Relaxed surfaces of NaMnSi2O6 (C2/c)

Miller indices refer to the conventional cell with roughly a = 9.5 Å, b = 8.6 Å, c = 5.3 Å, beta = 105.1°. A slab's termination, or an adsorbate's site, needn't be the most stable one. Unless it was free, the lattice is the bulk crystal's, which may come from another functional.

A (110) slab with H added as an adsorbate (1 H, 4 Mn, 4 Na, 24 O and 8 Si atoms, net moment 17 μB), relaxed in r2SCAN with the first 10 atoms held:
41
Lattice="5.3664 0 0 1.2329 6.295 0 0 0 26.8573" pbc="T T F"
O 0.562 0.761 6.098
O 0.715 3.573 6.464
Mn 1.125 5.434 6.668
Si 0.74 2.057 7.066
O 4.788 6.061 7.214
Na 3.907 4.067 7.736
O 2.144 1.934 7.926
O 4.794 1.967 8.082
Si 3.465 0.991 8.261
O 2.087 5.396 8.323
O 3.344 0.583 9.811
Si 1.857 4.83 9.805
O 5.822 3.969 9.865
O 3.13 3.8 10.015
Na 1.34 1.757 10.289
Si 4.528 3.8 10.885
O 1.823 5.958 10.966
O 4.691 2.348 11.545
Mn 4.017 0.573 11.577
O 4.491 5.065 11.901
O 2.089 1.23 12.485
O 1.878 3.959 12.743
Mn 2.55 5.729 12.777
O 4.764 0.383 13.374
Si 2.067 2.532 13.447
Na 5.211 4.597 14.108
O 3.481 2.563 14.298
Si 4.747 1.513 14.537
O 0.788 2.386 14.491
O 3.123 5.646 14.591
O 4.517 0.954 16.005
Si 3.037 5.384 16.174
Na 2.654 2.261 16.485
O 1.695 4.408 16.497
O 4.362 4.404 16.526
O 1.775 0.347 17.141
Si 5.713 4.498 17.448
Mn 5.362 0.937 17.805
O 5.709 2.997 18.274
O 5.801 5.605 18.56
H 5.862 3.185 19.206

A (110) slab with H added as an adsorbate (1 H, 4 Mn, 4 Na, 24 O and 8 Si atoms, net moment 17 μB), relaxed in r2SCAN with the first 10 atoms held:
41
Lattice="5.3664 0 0 1.2329 6.295 0 0 0 26.8573" pbc="T T F"
O 0.562 0.761 6.098
O 0.715 3.573 6.464
Mn 1.125 5.434 6.668
Si 0.74 2.057 7.066
O 4.788 6.061 7.214
Na 3.907 4.067 7.736
O 2.144 1.934 7.926
O 4.794 1.967 8.082
Si 3.465 0.991 8.261
O 2.087 5.396 8.323
O 3.349 0.574 9.808
Si 1.857 4.823 9.802
O 5.822 3.963 9.869
O 3.132 3.797 10.019
Na 1.335 1.742 10.281
Si 4.529 3.795 10.891
O 1.823 5.947 10.967
Mn 4.026 0.567 11.578
O 4.695 2.344 11.552
O 4.498 5.058 11.91
O 2.088 1.224 12.463
O 1.912 3.957 12.783
Mn 2.57 5.73 12.773
O 4.778 0.367 13.367
Si 2.066 2.507 13.455
Na 5.271 4.589 14.126
O 3.455 2.492 14.334
O 0.776 2.361 14.477
Si 4.747 1.473 14.56
O 3.175 5.719 14.607
O 4.581 0.876 16.017
Si 3.059 5.183 16.103
O 4.329 4.194 16.435
O 1.655 4.399 16.371
Na 2.531 2.193 16.535
O 1.932 0.063 17.292
Si 5.702 4.228 17.407
Mn 5.306 0.916 17.904
H 3.967 6.141 17.853
O 5.897 2.773 18.033
O 5.565 5.536 18.331

A (110) slab with H added as an adsorbate (1 H, 4 Mn, 4 Na, 24 O and 8 Si atoms, net moment 17 μB), relaxed in r2SCAN with the first 10 atoms held:
41
Lattice="5.3664 0 0 1.2329 6.295 0 0 0 26.8573" pbc="T T F"
O 0.562 0.761 6.098
O 0.715 3.573 6.464
Mn 1.125 5.434 6.668
Si 0.74 2.057 7.066
O 4.788 6.061 7.214
Na 3.907 4.067 7.736
O 2.144 1.934 7.926
O 4.794 1.967 8.082
Si 3.465 0.991 8.261
O 2.087 5.396 8.323
O 3.347 0.578 9.81
Si 1.858 4.827 9.805
O 5.823 3.966 9.869
O 3.131 3.797 10.019
Na 1.341 1.748 10.293
Si 4.529 3.794 10.888
O 1.826 5.947 10.975
Mn 4.023 0.567 11.577
O 4.696 2.343 11.55
O 4.497 5.057 11.906
O 2.093 1.226 12.481
O 1.913 3.953 12.795
Mn 2.57 5.727 12.787
O 4.776 0.363 13.365
Si 2.074 2.507 13.475
Na 5.235 4.574 14.096
O 3.469 2.494 14.347
O 0.78 2.364 14.495
Si 4.757 1.467 14.556
O 3.161 5.705 14.61
O 4.588 0.864 16.015
Si 3.083 5.3 16.159
O 4.362 4.256 16.434
O 1.709 4.416 16.459
Na 2.703 2.219 16.608
O 1.944 0.155 17.283
Si 5.718 4.212 17.368
Mn 5.51 0.948 17.788
O 5.862 2.838 18.132
H 4.634 5.921 18.192
O 5.545 5.557 18.357

A (110) slab (4 Mn, 4 Na, 24 O and 8 Si atoms, net moment 16 μB), relaxed in r2SCAN with the first 10 atoms held:
40
Lattice="5.3664 0 0 1.2329 6.295 0 0 0 26.8573" pbc="T T F"
O 0.562 0.761 6.098
O 0.715 3.573 6.464
Mn 1.125 5.434 6.668
Si 0.74 2.057 7.066
O 4.788 6.061 7.214
Na 3.907 4.067 7.736
O 2.144 1.934 7.926
O 4.794 1.967 8.082
Si 3.465 0.991 8.261
O 2.087 5.396 8.323
O 3.349 0.577 9.81
Si 1.854 4.825 9.804
O 5.82 3.962 9.863
O 3.125 3.794 10.021
Na 1.338 1.746 10.29
Si 4.526 3.792 10.883
O 1.82 5.945 10.974
Mn 4.016 0.569 11.582
O 4.695 2.342 11.551
O 4.496 5.06 11.894
O 2.09 1.241 12.468
O 1.892 3.959 12.809
Mn 2.571 5.732 12.779
O 4.766 0.357 13.386
Si 2.06 2.51 13.478
Na 5.25 4.556 14.074
O 3.461 2.508 14.34
O 0.766 2.339 14.497
Si 4.732 1.476 14.557
O 3.237 5.722 14.551
O 4.499 0.906 16.038
Si 3.117 5.311 16.101
O 1.785 4.335 16.278
O 4.435 4.366 16.444
Na 2.68 2.236 16.624
O 1.797 0.241 17.147
Si 5.842 4.245 17.299
Mn 5.459 0.869 17.695
O 5.867 2.73 17.902
O 6.024 5.54 18.266
